Relaxed point defects in MgHgSi2As4 (I-4)

Each is one defect in a periodic cell, named by the atoms that it adds and removes. Nearby atoms may have rearranged, and its site needn't be the most stable one. Unless it was free, the lattice is the bulk crystal's, which may come from another functional.

One interstitial H atom (As24HHg6Mg6Si12, charge +1), loosely relaxed in r2SCAN:
49
Lattice="-8.8508 2.9503 -5.4391 -2.9503 8.8508 5.4391 2.9503 8.8508 -5.4391" pbc="T T T"
Si -2.984 11.807 -8.161
Hg -5.955 8.862 -8.138
As -7.427 7.151 -6.761
As -4.438 10.558 -6.767
As -7.465 13.067 -6.819
Mg -3.032 8.819 -5.468
Si -6.032 11.753 -5.517
Si -5.946 5.89 -5.433
Mg -8.851 14.762 -5.413
As -1.222 10.196 -4.213
As -4.871 13.429 -4.232
As -7.191 4.394 -4.099
As -4.682 7.378 -4.103
As 1.234 7.37 -4.133
As -7.207 10.293 -4.091
As -7.196 16.253 -4.112
H -4.327 12.407 -3.222
Si -0.014 8.797 -2.753
Hg -8.844 5.93 -2.708
Hg -2.985 5.899 -2.693
Si -5.914 8.844 -2.741
Hg -8.9 11.837 -2.725
Si -6.011 14.83 -2.681
Hg -2.508 11.51 -2.411
As -1.444 1.7 -1.331
As -4.472 4.188 -1.314
As -7.345 7.606 -1.303
As -1.469 7.585 -1.331
As -10.357 10.112 -1.337
As -4.467 10.104 -1.318
As -7.391 13.498 -1.318
As -1.425 13.556 -1.291
As -4.469 16.02 -1.348
Si -2.948 2.947 -0.021
Mg -5.858 5.915 0.012
Mg -0.035 5.884 0.004
Si -2.965 8.835 0.001
Si -8.863 8.869 -0.008
Mg -5.928 11.811 0.007
Si -3.017 14.742 0.001
Mg -0.018 17.691 -0.002
As -1.726 4.437 1.341
As -7.63 10.368 1.332
As -1.726 10.366 1.31
As -4.242 13.246 1.341
As -4.216 7.372 1.36
Si -2.948 5.916 2.701
Hg -5.925 8.902 2.724
Si -2.967 11.806 2.708

One interstitial H atom (As24HHg6Mg6Si12, charge -1), loosely relaxed in r2SCAN:
49
Lattice="-8.8508 2.9503 -5.4391 -2.9503 8.8508 5.4391 2.9503 8.8508 -5.4391" pbc="T T T"
Hg -6.058 8.784 -7.939
As -7.544 6.929 -6.884
As -4.414 10.558 -6.773
As -7.402 13.093 -6.741
Si -5.944 5.925 -5.506
Mg -8.744 8.752 -5.518
Mg -8.791 2.966 -5.379
Mg -2.955 8.898 -5.409
Si -5.901 11.816 -5.438
Si -0.008 11.821 -5.399
Mg -8.828 14.813 -5.395
Si -5.891 17.713 -5.407
As -7.128 4.442 -4.078
As -4.693 7.429 -4.146
As 1.294 7.449 -4.072
As -7.168 10.311 -4.114
As -1.262 10.339 -4.058
As -4.66 13.337 -4.108
As -7.161 16.267 -4.03
Si -5.9 2.975 -2.711
Hg -8.864 5.944 -2.714
Hg -3.026 5.983 -2.724
Si -5.904 8.866 -2.735
Si 0.006 8.873 -2.706
Hg -8.831 11.846 -2.693
Hg -2.97 11.87 -2.69
Si -5.93 14.753 -2.707
Hg -3.034 17.767 -2.545
As -4.406 10.079 -1.362
As -4.446 4.223 -1.301
As -1.4 7.538 -1.34
As -7.332 7.616 -1.306
As -10.325 10.128 -1.306
As -7.32 13.475 -1.285
As -1.436 13.547 -1.309
As -4.495 16.009 -1.293
As -1.462 1.678 -1.194
Mg -5.86 5.948 0.047
Si -2.901 8.8 -0.041
Mg -5.788 11.771 0.046
Si -2.917 14.841 0.006
As -1.703 4.504 1.333
As -1.67 10.316 1.257
As -7.593 10.388 1.345
As -4.244 13.42 1.262
As -4.202 7.43 1.401
H -4.423 10.731 1.471
Si -3.401 11.486 2.315
Si -2.943 5.949 2.729

One interstitial H atom (As24HHg6Mg6Si12, atomic moments summing to 0.4 μB), loosely relaxed in r2SCAN:
49
Lattice="-8.8508 2.9503 -5.4391 -2.9503 8.8508 5.4391 2.9503 8.8508 -5.4391" pbc="T T T"
Hg -5.922 8.834 -8.157
Si -2.995 11.799 -8.171
Hg -5.962 14.77 -8.163
As -7.43 7.161 -6.759
As -4.431 10.548 -6.764
As -7.46 13.06 -6.775
Si -6.01 11.751 -5.5
Si -0.03 11.785 -5.477
Si -5.926 17.699 -5.453
Si -5.959 5.897 -5.424
Mg -3.045 8.836 -5.426
As -1.209 10.202 -4.224
As -4.816 13.39 -4.19
As -7.211 4.393 -4.101
As -4.711 7.385 -4.084
As 1.264 7.374 -4.112
As -7.222 10.291 -4.098
As -7.198 16.202 -4.133
H -4.203 12.385 -3.221
Si 0.009 8.813 -2.757
Hg -2.965 5.903 -2.714
Si -5.968 8.837 -2.719
Hg -8.905 11.872 -2.738
Si -5.99 14.81 -2.673
Hg -2.976 17.737 -2.702
Hg -2.272 11.3 -2.131
As -10.333 10.122 -1.359
As -4.529 10.115 -1.351
As -1.448 1.719 -1.34
As -4.48 4.191 -1.34
As -7.386 7.566 -1.314
As -1.481 7.619 -1.348
As -7.39 13.503 -1.299
As -1.459 13.64 -1.333
As -4.499 16.046 -1.321
Mg -0.063 11.847 -0.056
Mg -5.859 5.914 0.01
Mg -0.065 5.898 -0.011
Si -2.998 8.877 -0.04
Mg -5.934 11.809 0.024
Si -3 14.789 -0.002
As -1.76 4.447 1.323
As -4.216 7.393 1.337
As -7.642 10.352 1.332
As -1.731 10.384 1.284
As -4.217 13.256 1.323
Si -2.959 5.955 2.691
Si -2.953 11.803 2.701
Mg -2.972 8.837 5.404

One interstitial Ag atom (AgAs24Hg6Mg6Si12, charge +1), loosely relaxed in r2SCAN:
49
Lattice="-8.8508 2.9503 -5.4391 -2.9503 8.8508 5.4391 2.9503 8.8508 -5.4391" pbc="T T T"
Hg -5.602 9.137 -8.048
As -7.268 12.975 -6.902
As -7.41 7.15 -6.765
As -4.225 10.634 -6.601
Si -5.91 5.874 -5.455
Si -5.933 17.701 -5.466
Mg 2.934 8.829 -5.423
Si -5.905 11.793 -5.408
Si -0.019 11.79 -5.431
Mg -2.955 14.746 -5.441
Mg -2.901 8.786 -5.341
As -7.179 16.149 -4.179
As -7.159 4.387 -4.112
As -4.695 7.394 -4.112
As 1.196 7.372 -4.142
As -7.167 10.298 -4.102
As -1.243 10.306 -4.062
As -4.669 13.317 -4.107
Hg -8.794 5.999 -2.791
Si -5.858 2.993 -2.72
Hg -2.967 5.959 -2.712
Si -5.923 8.846 -2.722
Si -0.001 8.827 -2.725
Hg -8.871 11.826 -2.734
Hg -3.036 11.761 -2.733
Si -5.941 14.743 -2.728
As -1.497 13.473 -1.362
As -4.492 16.024 -1.372
As -1.491 1.653 -1.295
As -4.419 4.233 -1.32
As -7.347 7.605 -1.307
As -1.447 7.604 -1.319
As -10.364 10.116 -1.34
As -4.482 10.085 -1.316
As -7.361 13.483 -1.331
Mg 0.079 11.606 -0.222
Mg -0.01 5.907 -0.005
Si -2.977 8.831 -0.014
Mg -5.952 11.762 -0.002
Si -3.042 14.736 -0.049
As -1.72 4.46 1.318
As -4.217 7.34 1.336
As -7.646 10.332 1.339
As -1.736 10.354 1.321
As -4.286 13.235 1.338
Ag -1.19 13.312 1.407
Si -2.956 5.904 2.716
Hg -5.912 8.861 2.695
Si -3.024 11.771 2.752

One interstitial Ag atom (AgAs24Hg6Mg6Si12, charge +3), relaxed in r2SCAN:
49
Lattice="-8.8508 2.9503 -5.4391 -2.9503 8.8508 5.4391 2.9503 8.8508 -5.4391" pbc="T T T"
Si -2.994 11.812 -8.179
Hg -6.171 9.095 -7.711
As -7.451 13.107 -6.87
As -7.438 7.107 -6.726
As -4.395 10.656 -6.667
Si -6.044 11.87 -5.47
Si -5.946 5.901 -5.36
Mg -3.016 8.851 -5.437
Ag -8.607 17.545 -5.022
As -6.708 15.634 -4.414
As -5.003 13.674 -4.273
As 1.222 7.461 -4.197
As -1.207 10.24 -4.233
As -7.212 4.389 -4.096
As -4.658 7.411 -4.113
As -7.2 10.324 -4.128
Hg -8.851 5.962 -2.764
Si -5.877 8.899 -2.784
Hg -8.757 11.99 -2.839
Hg -2.994 5.939 -2.681
Si -0.021 8.852 -2.741
Hg -2.718 11.552 -2.606
Si -5.935 14.752 -2.366
As -1.434 1.704 -1.361
As -4.463 4.183 -1.355
As -7.24 7.575 -1.422
As -1.458 7.611 -1.351
As -10.24 10.064 -1.43
As -1.516 13.571 -1.41
As -4.497 10.169 -1.332
As -4.411 16.11 -1.298
As -7.394 13.44 -1.142
Si -2.938 2.95 -0.067
Si -8.719 8.765 -0.08
Si -2.963 8.866 -0.052
Mg -0.126 11.708 -0.075
Mg -5.838 5.897 -0.023
Mg -0.055 5.906 -0.001
Si -3.03 14.767 0.014
Mg -5.919 11.75 0.149
As -1.728 4.434 1.293
As -4.203 7.377 1.287
As -1.761 10.352 1.337
As -7.679 10.287 1.372
As -4.229 13.284 1.364
Si -2.933 5.922 2.63
Hg -5.85 8.905 2.646
Si -2.98 11.824 2.7
Mg -2.887 8.86 5.325

One interstitial Ag atom (AgAs24Hg6Mg6Si12, charge -1), loosely relaxed in r2SCAN:
49
Lattice="-8.8508 2.9503 -5.4391 -2.9503 8.8508 5.4391 2.9503 8.8508 -5.4391" pbc="T T T"
Hg -5.871 8.934 -8.168
As -4.408 10.658 -6.776
As -7.394 13.137 -6.768
As -7.312 7.243 -6.735
Mg -8.783 3.031 -5.473
Mg -8.823 8.917 -5.456
Si -5.86 5.963 -5.411
Mg -2.944 9.048 -5.416
Si -5.94 11.851 -5.435
As 1.315 7.485 -4.151
As -7.147 4.497 -4.079
As -4.598 7.494 -4.107
As -7.158 10.348 -4.094
As -1.21 10.419 -4.097
As -4.677 13.346 -4.123
As -7.149 16.226 -4.054
Hg -3.869 16.523 -3.399
Si 0.07 8.938 -2.786
Si -5.898 3.074 -2.704
Hg -8.876 5.971 -2.746
Hg -2.899 5.985 -2.745
Si -5.919 8.882 -2.728
Hg -8.924 11.763 -2.691
Hg -3.018 11.852 -2.699
Si -5.96 14.712 -2.63
As -7.333 7.627 -1.368
As -1.346 7.681 -1.412
As -1.457 13.576 -1.368
As -1.406 1.752 -1.332
As -4.431 4.316 -1.318
As -4.453 10.132 -1.254
As -7.441 13.441 -1.31
As -10.316 10.086 -1.237
As -4.729 15.85 -0.934
Si -2.92 3.036 -0.035
Mg -5.89 5.99 0.032
Si -2.799 8.917 -0.044
Mg 0.014 11.909 -0.027
Si -2.919 14.789 0.043
Si -8.756 8.85 0.087
Mg -5.898 11.932 0.079
As -3.973 7.357 1.227
As -1.67 4.523 1.309
As -1.609 10.429 1.347
As -7.614 10.445 1.429
As -4.093 13.276 1.412
Ag -5.021 9.745 1.769
Si -2.871 5.951 2.734
Si -2.853 11.837 2.805

One interstitial Ag atom (AgAs24Hg6Mg6Si12, atomic moments summing to 0.5 μB), relaxed in r2SCAN:
49
Lattice="-8.8508 2.9503 -5.4391 -2.9503 8.8508 5.4391 2.9503 8.8508 -5.4391" pbc="T T T"
Hg -5.869 8.927 -8.132
As -4.382 10.628 -6.755
As -7.344 7.25 -6.725
As -7.386 13.111 -6.741
Mg -8.823 3.03 -5.473
Si -5.9 5.963 -5.399
Mg -8.841 8.905 -5.416
Mg -2.973 8.977 -5.372
Si -5.903 11.848 -5.424
Mg -8.811 14.842 -5.438
Mg -2.965 14.814 -5.392
As -7.158 4.466 -4.078
As -4.625 7.45 -4.068
As 1.31 7.468 -4.126
As -7.123 10.324 -4.092
As -1.212 10.366 -4.097
As -4.674 13.344 -4.074
As -7.129 16.253 -4.06
Hg -3.668 16.833 -3.214
Hg -8.902 11.743 -2.762
Si -5.893 3.043 -2.701
Hg -8.86 5.945 -2.718
Hg -2.917 5.94 -2.71
Si -5.908 8.869 -2.689
Si 0.064 8.91 -2.747
Hg -2.943 11.858 -2.721
Si -5.99 14.714 -2.651
As -1.447 1.73 -1.367
As -1.366 7.644 -1.385
As -4.447 4.289 -1.299
As -7.355 7.633 -1.315
As -10.354 10.121 -1.292
As -4.428 10.139 -1.278
As -7.488 13.483 -1.344
As -1.442 13.549 -1.335
As -4.665 15.869 -1.05
Si -2.93 3.006 -0.026
Si -8.828 8.898 0.026
Si -2.824 8.896 -0.039
Mg -5.901 11.993 -0.04
Si -2.905 14.773 0.053
As -4.032 7.33 1.246
As -1.676 4.484 1.331
As -1.627 10.418 1.342
As -7.621 10.468 1.326
As -4.12 13.274 1.396
Ag -4.88 9.971 1.571
Si -2.899 5.916 2.732
Si -2.872 11.84 2.806

One interstitial Ag atom (AgAs24Hg6Mg6Si12, charge +2, atomic moments summing to 0.5 μB), relaxed in r2SCAN:
49
Lattice="-8.8508 2.9503 -5.4391 -2.9503 8.8508 5.4391 2.9503 8.8508 -5.4391" pbc="T T T"
Hg -5.578 9.121 -8.059
As -7.254 12.967 -6.903
As -7.423 7.157 -6.779
As -4.223 10.64 -6.607
Si -5.915 5.879 -5.466
Mg 2.939 8.825 -5.417
Si -5.894 11.796 -5.395
Si -0.021 11.789 -5.419
Mg -2.909 8.785 -5.338
As -7.171 16.151 -4.196
As -7.161 4.391 -4.12
As 1.192 7.35 -4.146
As -4.698 7.389 -4.117
As -7.165 10.294 -4.101
As -4.661 13.33 -4.094
As -1.225 10.284 -4.05
Hg -8.795 5.998 -2.796
Si -5.853 3.001 -2.72
Hg -2.986 5.962 -2.701
Si -5.927 8.834 -2.726
Si 0.008 8.802 -2.698
Hg -3.029 11.749 -2.743
Hg -8.843 11.821 -2.722
Si -5.941 14.756 -2.729
As -1.495 13.486 -1.363
As -4.497 16.035 -1.377
As -1.509 1.644 -1.283
As -4.419 4.23 -1.311
As -7.346 7.596 -1.309
As -1.453 7.597 -1.311
As -10.365 10.121 -1.346
As -4.487 10.086 -1.33
As -7.361 13.497 -1.34
Mg 0.09 11.59 -0.221
Si -3.07 14.729 -0.054
Mg -5.894 5.904 0.003
Mg -0.013 5.91 -0.002
Si -2.972 8.848 -0.024
Si -8.871 8.856 -0.042
Mg -5.957 11.769 -0.018
As -1.717 4.459 1.32
As -4.213 7.362 1.338
As -7.644 10.342 1.33
As -4.31 13.236 1.345
As -1.742 10.363 1.357
Ag -1.194 13.292 1.399
Si -2.945 5.914 2.705
Hg -5.924 8.865 2.685
Si -3.055 11.774 2.77

One interstitial Cl atom (As24ClHg6Mg6Si12, charge -1), loosely relaxed in r2SCAN:
49
Lattice="-8.8508 2.9503 -5.4391 -2.9503 8.8508 5.4391 2.9503 8.8508 -5.4391" pbc="T T T"
Hg -6.567 9.13 -7.272
As -4.378 10.53 -6.798
As -7.379 13.079 -6.796
As -7.801 6.983 -6.262
Si -5.871 5.912 -5.458
Mg -2.897 8.826 -5.517
Si -5.842 11.855 -5.484
Mg -8.655 14.885 -5.454
As -4.583 7.396 -4.169
As -7.094 4.361 -4.145
As -1.27 10.327 -4.149
As -7.093 10.409 -4.098
As -4.604 13.331 -4.147
As -6.92 16.437 -4.123
As 1.251 7.439 -4.033
Cl -9.753 15.952 -3.672
Si -5.857 2.881 -2.821
Hg -8.823 5.89 -2.776
Si -5.836 8.873 -2.839
Si -0.035 8.903 -2.757
Hg -2.938 11.828 -2.758
Hg -8.985 11.902 -2.785
Si -5.826 14.859 -2.847
Hg -2.955 5.825 -2.747
As -7.263 7.613 -1.489
As -7.376 13.618 -1.505
As -1.415 1.684 -1.412
As -4.466 4.148 -1.366
As -1.482 7.592 -1.403
As -10.319 10.1 -1.382
As -4.45 10.106 -1.394
As -1.433 13.498 -1.388
As -4.382 15.998 -1.354
Mg -5.882 11.934 -0.198
Si -2.925 2.914 -0.074
Mg -5.904 5.891 -0.1
Si -3.034 8.764 -0.074
Si -8.669 8.896 -0.129
Si -2.907 14.755 0.003
Mg -0.131 6.113 0.206
As -1.756 10.292 1.105
As -7.454 10.43 1.196
As -1.75 4.44 1.326
As -4.259 7.306 1.284
As -4.21 13.243 1.277
Si -2.849 11.84 2.62
Si -2.992 5.904 2.683
Hg -5.906 8.878 2.697
Mg -2.948 8.832 5.417

One interstitial Cl atom (As24ClHg6Mg6Si12, charge +1), loosely relaxed in r2SCAN:
49
Lattice="-8.8508 2.9503 -5.4391 -2.9503 8.8508 5.4391 2.9503 8.8508 -5.4391" pbc="T T T"
Hg -5.836 8.748 -8.124
Si -2.949 11.72 -8.149
Hg -5.862 14.72 -8.119
As -4.389 10.468 -6.758
As -7.379 12.987 -6.797
As -7.288 7.118 -6.624
Si -5.9 11.741 -5.466
Si -5.956 17.626 -5.462
Mg -8.8 2.961 -5.419
Si -5.815 5.821 -5.375
Mg -8.839 8.811 -5.424
Mg -2.906 8.803 -5.435
Mg -3.01 14.765 -5.356
As -7.173 16.114 -4.151
As -7.1 4.362 -4.057
As 1.326 7.347 -4.109
As -4.613 7.379 -4.088
As -1.184 10.233 -4.135
As -7.145 10.271 -4.105
As -4.68 13.248 -4.123
As -0.689 4.952 -3.552
Hg -8.939 11.728 -2.793
Hg -2.905 11.776 -2.835
Si -5.916 14.698 -2.755
Si -5.89 8.817 -2.748
Si 0.026 8.78 -2.746
Hg -3.382 6.141 -2.144
As -7.436 13.493 -1.461
As -4.383 10.075 -1.418
As -1.419 13.439 -1.411
As -4.448 15.964 -1.368
As -1.391 1.691 -1.34
As -7.334 7.584 -1.327
As -1.425 7.614 -1.253
As -10.373 10.077 -1.328
As -4.572 4.084 -1.139
Mg -6.28 11.474 -0.486
Mg 0.023 11.746 -0.079
Si -2.844 14.777 -0.13
Si -2.887 2.912 0.017
Si -2.958 8.878 0.02
As -4.187 7.345 1.323
As -7.664 10.235 1.315
As -1.682 10.374 1.292
As -1.66 4.413 1.351
Cl -5.556 12.622 1.448
Si -2.934 5.878 2.681
Hg -5.871 8.866 2.721
Si -2.754 11.771 2.829

One interstitial Cl atom (As24ClHg6Mg6Si12, atomic moments summing to 0.5 μB), loosely relaxed in r2SCAN:
49
Lattice="-8.8508 2.9503 -5.4391 -2.9503 8.8508 5.4391 2.9503 8.8508 -5.4391" pbc="T T T"
Hg -5.895 8.784 -8.16
Si -3.007 11.755 -8.118
Hg -5.962 14.736 -8.079
As -7.362 7.077 -6.753
As -4.46 10.496 -6.75
As -7.486 13.038 -6.747
Si -5.928 5.846 -5.381
Mg -2.938 8.838 -5.429
Mg 2.922 8.854 -5.397
Si -5.953 11.793 -5.448
Si -5.961 17.669 -5.42
Mg -3.096 14.838 -5.261
As 1.258 7.352 -4.088
As -4.741 7.465 -4.123
As -7.197 10.268 -4.148
As -1.214 10.277 -4.13
As -4.734 13.268 -4.058
As -7.202 16.128 -4.13
As -7.186 4.385 -4.031
Cl -2.561 4.354 -3.512
Hg -2.905 11.804 -2.768
Si -0.028 8.795 -2.747
Si -5.958 8.876 -2.732
Si -5.965 14.726 -2.693
Hg -8.669 11.666 -2.542
Hg -3.737 6.239 -2.095
As -1.332 13.569 -1.5
As -1.521 7.555 -1.382
As -4.461 10.135 -1.359
As -1.454 1.675 -1.342
As -7.387 7.612 -1.315
As -10.368 10.112 -1.294
As -4.464 15.99 -1.346
As -7.328 13.482 -1.243
As -4.733 4.087 -1.003
Mg 0.007 5.883 -0.12
Si -2.844 14.766 -0.133
Si -2.921 2.95 -0.004
Si -2.93 8.867 -0.023
Mg -0.161 11.799 0.007
Mg -5.864 11.8 0.078
As -3.214 12.551 0.646
As -1.624 4.454 1.267
As -4.189 7.392 1.305
As -7.657 10.344 1.315
As -1.546 10.104 1.436
Si -2.85 5.961 2.591
Hg -5.945 8.878 2.695
Si -2.784 11.616 2.75

One interstitial S atom (As24Hg6Mg6SSi12, charge -2), loosely relaxed in r2SCAN:
49
Lattice="-8.8508 2.9503 -5.4391 -2.9503 8.8508 5.4391 2.9503 8.8508 -5.4391" pbc="T T T"
Hg -5.869 14.571 -8.164
Hg -5.832 8.861 -8.092
As -7.338 7.111 -6.798
As -4.29 10.557 -6.847
As -7.408 12.929 -6.763
As -1.937 12.824 -6.044
Mg -8.793 8.812 -5.517
Si -5.838 11.717 -5.48
Si -5.972 17.522 -5.49
Si -5.876 5.882 -5.417
Mg -2.914 8.833 -5.45
Mg -3.009 14.982 -5.169
As 1.423 7.42 -4.195
As -7.085 4.337 -4.119
As -4.668 7.443 -4.06
As -1.145 10.209 -4.089
As -7.175 10.306 -4.112
As -4.684 13.275 -4.082
As -7.216 16.089 -4.115
S -3.648 3.893 -3.394
Si -5.572 3.054 -2.801
Si 0.048 8.694 -2.767
Hg -2.907 11.747 -2.763
Si -5.951 8.863 -2.726
Hg -8.854 11.812 -2.708
Si -5.944 14.705 -2.704
Hg -3.096 17.812 -2.72
Hg -3.764 6.044 -1.968
As -1.336 13.48 -1.469
As -1.44 1.765 -1.429
As -7.362 7.51 -1.375
As -1.496 7.466 -1.4
As -10.327 10.044 -1.345
As -4.429 10.085 -1.335
As -7.336 13.464 -1.313
As -4.404 15.958 -1.342
Mg 0.004 11.74 -0.084
Si -2.737 14.754 -0.098
Si -2.884 2.943 0.049
Si -2.891 8.825 -0.044
Mg -5.762 11.853 0.029
As -7.672 10.216 1.118
As -1.568 4.407 1.323
As -1.653 10.331 1.292
As -3.984 13.422 1.287
As -4.112 7.462 1.438
Si -2.851 5.885 2.626
Si -2.892 11.861 2.596
Mg -2.885 8.931 5.314

One interstitial S atom (As24Hg6Mg6SSi12), loosely relaxed in r2SCAN:
49
Lattice="-8.8508 2.9503 -5.4391 -2.9503 8.8508 5.4391 2.9503 8.8508 -5.4391" pbc="T T T"
Hg -5.848 8.949 -7.963
As -7.329 7.082 -6.814
As -4.329 10.6 -6.663
As -7.373 13.197 -6.642
Mg -8.684 8.969 -5.718
Si -5.903 5.831 -5.438
Mg -2.893 8.828 -5.398
Si -5.9 11.847 -5.425
Mg -8.811 14.84 -5.252
As -7.173 4.311 -4.132
As -4.698 7.413 -4.138
As -7.168 10.342 -4.123
As -1.237 10.384 -4.123
As -4.683 13.398 -4.12
As -7.086 16.281 -3.965
As 1.122 7.568 -3.762
Hg -8.869 5.896 -2.808
Hg -3.22 11.729 -2.825
Si -5.881 2.932 -2.725
Si -5.958 8.849 -2.743
Hg -8.924 11.819 -2.742
Hg -2.94 17.669 -2.687
Hg -3.092 6.012 -2.592
Si -0.078 9.097 -2.55
Si -5.877 14.769 -2.633
As -1.028 12.949 -1.967
As -7.35 7.548 -1.358
As -10.327 10.035 -1.375
As -1.399 1.594 -1.298
As -4.46 4.176 -1.299
As -1.501 7.711 -1.3
As -4.531 10.091 -1.3
As -7.344 13.457 -1.329
As -4.379 15.964 -1.227
Si -2.884 2.93 -0.067
S -1.179 14.181 -0.087
Mg -5.863 5.913 0
Si -8.816 8.814 -0.008
Si -3.014 8.865 0.031
Mg -5.907 11.824 0.05
Mg -0.069 17.487 0.054
Si -3.121 14.881 0.445
As -1.452 4.468 1.004
As -7.574 10.317 1.35
As -1.754 10.391 1.3
As -4.166 7.306 1.351
As -4.337 13.242 1.546
Si -2.718 5.79 2.463
Si -2.967 11.762 2.761

One interstitial S atom (As24Hg6Mg6SSi12, charge +2), loosely relaxed in r2SCAN:
49
Lattice="-8.8508 2.9503 -5.4391 -2.9503 8.8508 5.4391 2.9503 8.8508 -5.4391" pbc="T T T"
Mg -5.777 11.623 -10.506
Hg -5.682 9.142 -8.33
Si -2.808 11.737 -8.027
As -7.325 13.033 -6.815
As -4.312 10.559 -6.632
As -8.006 6.634 -6.549
Si -5.987 5.768 -5.419
Si -5.9 11.82 -5.419
Mg -2.927 8.861 -5.278
Si 0.017 12.004 -5.114
As -4.748 7.354 -4.173
As -7.179 10.273 -4.186
As -7.226 16.211 -4.176
As 1.136 7.34 -4.051
As -4.697 13.372 -4.117
As -1.228 10.377 -3.998
As -7.055 4.338 -3.897
Hg -3.16 17.263 -3.215
Hg -2.945 5.844 -2.881
Si -5.953 8.83 -2.778
Hg -8.869 11.812 -2.844
Hg -8.788 5.962 -2.656
Si 0.003 8.885 -2.694
Hg -3.048 11.881 -2.69
Si -5.973 14.808 -2.736
As -1.505 7.582 -1.478
As -4.512 10.116 -1.41
As -7.451 13.522 -1.425
As -1.47 13.618 -1.42
As -4.532 16.113 -1.363
As -4.287 4.19 -1.291
As -7.344 7.644 -1.284
As -10.356 10.269 -1.313
As -0.942 2.065 -0.426
Mg 0.052 11.879 -0.273
Si -2.96 8.864 -0.174
Si -2.986 14.833 -0.153
Mg -5.897 5.825 -0.1
Mg -0.067 5.968 -0.097
Mg -6.011 11.804 -0.126
Si -8.918 8.902 -0.048
As -1.548 10.324 1.005
As -4.226 13.295 1.034
As -4.112 7.282 1.13
As -7.627 10.346 1.279
As -1.639 4.643 1.537
Si -2.936 11.742 2.183
Si -2.955 6.084 2.772
S -4.661 10.707 2.914

One interstitial S atom (As24Hg6Mg6SSi12, charge -1, atomic moments summing to 0.6 μB), loosely relaxed in r2SCAN:
49
Lattice="-8.8508 2.9503 -5.4391 -2.9503 8.8508 5.4391 2.9503 8.8508 -5.4391" pbc="T T T"
Hg -5.882 14.595 -8.17
Hg -5.86 8.837 -8.135
As -4.319 10.517 -6.857
As -7.343 7.112 -6.79
As -7.393 12.935 -6.776
As -1.858 12.866 -6.143
Mg -8.78 8.796 -5.467
Mg -2.904 8.81 -5.476
Si -5.834 11.719 -5.486
Si -5.962 17.521 -5.516
Si -5.879 5.883 -5.421
Si 0.07 11.765 -5.367
Mg -2.997 14.985 -5.236
As 1.379 7.397 -4.19
As -7.12 4.345 -4.141
As -4.667 7.458 -4.088
As -1.177 10.205 -4.095
As -7.164 10.318 -4.112
As -4.641 13.269 -4.122
As -7.199 16.084 -4.131
S -3.723 3.845 -3.238
Si -5.698 2.978 -2.831
Si 0.043 8.715 -2.768
Hg -2.902 11.76 -2.768
Si -5.929 8.888 -2.732
Hg -8.837 11.819 -2.698
Si -5.908 14.697 -2.731
Hg -3.063 17.791 -2.718
Hg -3.565 6.154 -2.077
As -1.437 1.744 -1.405
As -7.355 7.531 -1.411
As -10.322 10.045 -1.36
As -1.349 13.479 -1.447
As -4.396 15.938 -1.356
As -1.441 7.527 -1.306
As -4.427 10.114 -1.321
As -7.312 13.477 -1.302
Mg 0.009 11.736 -0.081
Si -2.785 14.725 -0.085
Si -2.895 8.874 -0.003
Mg -5.795 11.842 0.079
As -7.671 10.192 1.13
As -1.593 4.41 1.331
As -1.646 10.352 1.327
As -4.045 13.424 1.338
As -4.126 7.454 1.409
Si -2.873 5.89 2.636
Si -2.911 11.858 2.625
Mg -2.903 8.885 5.328

One interstitial S atom (As24Hg6Mg6SSi12, charge +1, atomic moments summing to 0.5 μB), loosely relaxed in r2SCAN:
49
Lattice="-8.8508 2.9503 -5.4391 -2.9503 8.8508 5.4391 2.9503 8.8508 -5.4391" pbc="T T T"
Hg -5.859 8.922 -8.04
As -7.337 7.077 -6.82
As -4.341 10.61 -6.704
As -7.392 13.235 -6.627
Mg -8.678 8.975 -5.711
Si -5.895 5.84 -5.441
Mg -2.908 8.836 -5.417
Si -5.911 11.865 -5.422
Mg -8.85 14.846 -5.201
As -7.172 4.321 -4.142
As -4.699 7.421 -4.138
As -7.163 10.349 -4.128
As -1.229 10.368 -4.13
As -4.672 13.408 -4.117
As -7.05 16.245 -3.968
As 1.118 7.585 -3.758
Hg -3.203 11.678 -2.87
Si -5.876 2.93 -2.754
Hg -8.869 5.886 -2.804
Hg -8.916 11.82 -2.752
Si -5.964 8.851 -2.744
Hg -2.927 17.649 -2.689
Hg -3.097 6.034 -2.586
Si -5.86 14.749 -2.587
Si -0.085 9.109 -2.523
As -1.024 12.981 -1.974
As -7.353 7.543 -1.364
As -10.314 10.042 -1.37
As -1.413 1.579 -1.278
As -4.468 4.166 -1.311
As -1.501 7.709 -1.287
As -4.534 10.096 -1.305
As -7.349 13.442 -1.321
As -4.371 15.967 -1.207
Si -2.889 2.937 -0.068
S -1.178 14.208 -0.094
Mg -5.856 5.918 -0.017
Si -8.802 8.822 -0.01
Si -3.022 8.869 0.03
Mg -5.909 11.816 0.056
Mg -0.052 17.493 0.052
Si -3.141 14.869 0.474
As -1.444 4.459 1.002
As -4.166 7.3 1.343
As -1.771 10.381 1.318
As -7.561 10.301 1.357
As -4.353 13.23 1.573
Si -2.687 5.815 2.451
Si -2.984 11.748 2.782
